Relaxed surfaces of WRe2Os2C2 (P63/mmc)

Miller indices refer to the conventional cell with roughly a = 2.8 Å, c = 24.2 Å. A slab's termination, or an adsorbate's site, needn't be the most stable one. Unless it was free, the lattice is the bulk crystal's, which may come from another functional.

A (0001) slab (4 C, 4 Os, 4 Re and 2 W atoms), relaxed in r2SCAN:
14
Lattice="2.8318 0 0 -1.4159 2.4524 0 0 0 36.629" pbc="T T F"
Os 0 1.635 7.445
Re 1.416 0.817 9.468
C 0 1.635 10.852
W 1.416 0.817 12.296
C 0 1.635 13.748
Re 1.416 0.817 15.115
Os 0 1.635 17.214
Os 1.416 0.817 19.415
Re 0 1.635 21.514
C 1.416 0.817 22.881
W 0 1.635 24.333
C 1.416 0.817 25.777
Re 0 1.635 27.161
Os 1.416 0.817 29.184

A (10-10) slab (20 C, 20 Os, 20 Re and 10 W atoms), relaxed in r2SCAN:
70
Lattice="2.8318 0 0 0 24.0888 0 0 0 25.3672" pbc="T T F"
W 1.416 6.022 7.339
C 1.416 16.559 7.439
C 1.416 19.575 7.439
Re 1.416 3.159 7.48
Re 1.416 8.885 7.48
Os 1.416 13.052 7.655
Os 1.416 23.081 7.655
W 0 18.067 8.03
C 0 4.59 8.099
C 0 7.454 8.099
Re 0 15.278 8.158
Re 0 20.855 8.158
Os 0 1.125 8.299
Os 0 10.919 8.299
Re 0 3.229 9.826
W 0 6.022 9.78
Re 0 8.815 9.826
C 0 16.635 9.777
C 0 19.498 9.777
Os 0 13.158 9.858
Os 0 22.975 9.858
C 1.416 4.597 10.64
C 1.416 7.447 10.64
Re 1.416 15.265 10.623
W 1.416 18.067 10.575
Re 1.416 20.868 10.623
Os 1.416 1.121 10.681
Os 1.416 10.924 10.681
C 1.416 16.635 12.248
C 1.416 19.499 12.248
Re 1.416 3.222 12.294
W 1.416 6.022 12.295
Re 1.416 8.822 12.294
Os 1.416 13.164 12.288
Os 1.416 22.969 12.288
Os 0 1.12 13.079
C 0 4.59 13.119
C 0 7.454 13.119
Os 0 10.925 13.079
Re 0 15.267 13.073
W 0 18.067 13.072
Re 0 20.867 13.073
Re 0 3.221 14.745
Re 0 8.824 14.745
Os 0 13.165 14.687
C 0 16.641 14.727
C 0 19.492 14.727
Os 0 22.968 14.687
W 0 6.022 14.793
Os 1.416 1.114 15.509
Os 1.416 10.931 15.509
Re 1.416 15.274 15.541
Re 1.416 20.86 15.541
C 1.416 4.591 15.59
C 1.416 7.454 15.59
W 1.416 18.067 15.587
Os 1.416 13.17 17.068
Os 1.416 22.963 17.068
Re 1.416 3.233 17.209
Re 1.416 8.811 17.209
W 1.416 6.022 17.337
C 1.416 16.634 17.268
C 1.416 19.499 17.268
Os 0 1.008 17.712
Os 0 11.036 17.712
C 0 4.514 17.929
C 0 7.53 17.929
Re 0 15.203 17.887
Re 0 20.93 17.887
W 0 18.067 18.029

A (10-11) slab (20 C, 20 Os, 20 Re and 10 W atoms), relaxed in r2SCAN:
70
Lattice="2.8318 0 0 1.4159 24.2134 0 0 0 27.104" pbc="T T F"
Re 1.416 2.979 7.533
W 1.416 5.874 7.668
Re 1.416 8.717 8.076
Os 2.832 0.917 8.244
C 2.832 4.38 8.256
C 2.832 7.233 8.554
Os 1.416 12.846 8.642
C 1.416 16.36 8.757
C 1.416 19.363 9.032
Os 2.832 10.662 9.087
Re 2.832 15.013 9.348
W 2.832 17.806 9.484
Os 1.416 22.836 9.569
Re 2.832 2.855 9.868
Re 2.832 20.577 9.866
W 2.832 5.636 10.095
Re 2.832 8.414 10.403
Os 1.416 0.711 10.537
C 1.416 4.147 10.812
Os 2.832 12.737 10.846
C 1.416 6.98 11.085
C 2.832 16.209 11.089
C 2.832 19.066 11.352
Os 1.416 10.436 11.452
Re 1.416 14.766 11.8
Os 2.832 22.538 11.793
W 1.416 17.56 12.015
Re 1.416 2.623 12.341
Re 1.416 20.346 12.319
W 1.416 5.405 12.601
Os 2.832 0.46 12.904
Re 1.416 8.19 12.861
C 2.832 3.903 13.292
Os 1.416 12.514 13.262
C 1.416 15.973 13.548
C 2.832 6.75 13.556
Os 2.832 10.209 13.842
C 1.416 18.82 13.812
Re 2.832 14.533 14.243
Os 1.416 22.263 14.2
W 2.832 17.318 14.503
Re 2.832 2.377 14.785
Re 2.832 20.1 14.763
W 2.832 5.163 15.089
Os 1.416 0.185 15.311
Re 2.832 7.957 15.304
Os 2.832 12.287 15.652
C 1.416 3.657 15.752
C 1.416 6.514 16.015
C 2.832 15.743 16.019
Os 1.416 9.986 16.258
C 2.832 18.576 16.293
Os 2.832 22.012 16.567
Re 1.416 14.309 16.701
W 1.416 17.087 17.009
Re 1.416 2.146 17.238
Re 1.416 19.868 17.236
Os 1.416 24.101 17.535
W 1.416 4.917 17.62
Re 1.416 7.71 17.756
Os 1.416 12.061 18.017
C 2.832 3.36 18.072
C 2.832 6.363 18.347
Os 2.832 9.877 18.462
C 1.416 15.49 18.55
C 1.416 18.343 18.848
Os 1.416 21.806 18.86
Re 2.832 14.006 19.028
W 2.832 16.849 19.437
Re 2.832 19.744 19.571

A (20-21) slab (36 C, 36 Os, 36 Re and 18 W atoms), relaxed in r2SCAN:
126
Lattice="2.8318 0 0 1.4159 48.2401 0 0 0 26.2526" pbc="T T F"
Re 1.416 3.039 7.538
W 1.416 5.94 7.521
Re 1.416 8.8 7.786
Os 1.416 12.953 8.144
C 1.416 16.466 8.087
C 2.832 4.476 8.183
C 1.416 19.486 8.222
C 2.832 7.344 8.337
Os 2.832 1.014 8.358
Os 1.416 22.996 8.621
Os 2.832 10.795 8.699
Re 2.832 15.151 8.746
W 2.832 17.947 8.745
Re 1.416 27.181 8.713
W 1.416 30.023 8.73
Re 2.832 20.735 9
Re 1.416 32.859 9.003
C 1.416 40.556 9.33
Os 2.832 25.097 9.406
C 2.832 28.557 9.428
Os 1.416 37.039 9.373
C 1.416 43.556 9.468
C 2.832 31.413 9.568
Os 1.416 47.033 9.817
Re 2.832 3.038 9.872
Os 2.832 34.863 9.907
W 2.832 5.827 9.956
Re 2.832 39.238 9.98
W 2.832 42.029 9.993
Re 2.832 8.617 10.125
Re 2.832 44.806 10.245
Os 2.832 12.955 10.353
C 2.832 16.433 10.425
C 2.832 19.292 10.551
Os 1.416 0.931 10.653
C 1.416 4.376 10.747
Os 2.832 22.768 10.801
C 1.416 7.22 10.879
Os 1.416 10.689 11.073
Re 2.832 27.115 11.066
Re 1.416 15.026 11.209
W 2.832 29.9 11.183
W 1.416 17.824 11.285
Re 2.832 32.684 11.344
Re 1.416 20.617 11.456
Os 2.832 37.038 11.562
C 2.832 40.512 11.674
Os 1.416 24.971 11.757
C 2.832 43.376 11.811
C 1.416 28.435 11.965
C 1.416 31.276 12.104
Os 2.832 46.854 12.057
Os 1.416 34.745 12.26
Re 1.416 2.931 12.353
Re 1.416 39.111 12.443
W 1.416 5.724 12.47
W 1.416 41.905 12.547
Re 1.416 8.518 12.592
Re 1.416 44.696 12.715
Os 1.416 12.852 12.78
C 1.416 16.319 12.895
Os 2.832 0.8 13.04
C 1.416 19.173 13.02
C 2.832 4.261 13.233
Os 1.416 22.634 13.212
C 2.832 7.115 13.357
Os 2.832 10.582 13.473
Re 1.416 26.978 13.538
Re 2.832 14.916 13.66
W 1.416 29.77 13.706
W 2.832 17.71 13.782
Re 1.416 32.564 13.81
Re 2.832 20.503 13.9
Os 1.416 36.929 13.992
C 1.416 40.398 14.149
Os 2.832 24.821 14.195
C 1.416 43.239 14.287
C 2.832 28.299 14.442
Os 1.416 46.703 14.496
C 2.832 31.163 14.579
Os 2.832 34.636 14.691
Re 2.832 2.817 14.797
Re 2.832 38.991 14.908
W 2.832 5.61 14.967
Re 2.832 8.408 15.044
W 2.832 41.775 15.069
Os 2.832 12.745 15.18
Re 2.832 44.559 15.187
C 2.832 16.215 15.374
Os 1.416 0.667 15.451
C 2.832 19.058 15.506
Os 2.832 22.503 15.6
C 1.416 4.142 15.702
C 1.416 7.002 15.828
Os 1.416 10.479 15.899
Re 2.832 26.868 16.007
Re 1.416 14.817 16.128
W 1.416 17.608 16.297
W 2.832 29.645 16.259
Re 2.832 32.436 16.272
Os 2.832 36.811 16.346
Re 1.416 20.396 16.381
Os 1.416 24.642 16.436
C 2.832 40.261 16.685
C 1.416 28.118 16.785
C 2.832 43.117 16.824
Os 2.832 46.578 16.846
C 1.416 31.118 16.923
Os 1.416 34.635 16.88
Re 1.416 2.699 17.252
Re 1.416 38.815 17.25
W 1.416 5.487 17.508
Re 1.416 8.283 17.507
W 1.416 41.651 17.522
Re 1.416 44.493 17.539
Os 2.832 0.439 17.632
Os 1.416 12.639 17.554
C 1.416 16.091 17.915
Os 1.416 22.42 17.894
C 2.832 3.948 18.031
Os 2.832 10.481 18.109
C 1.416 18.958 18.07
C 2.832 6.968 18.165
Re 2.832 14.634 18.467
W 2.832 17.494 18.732
Re 2.832 20.395 18.715
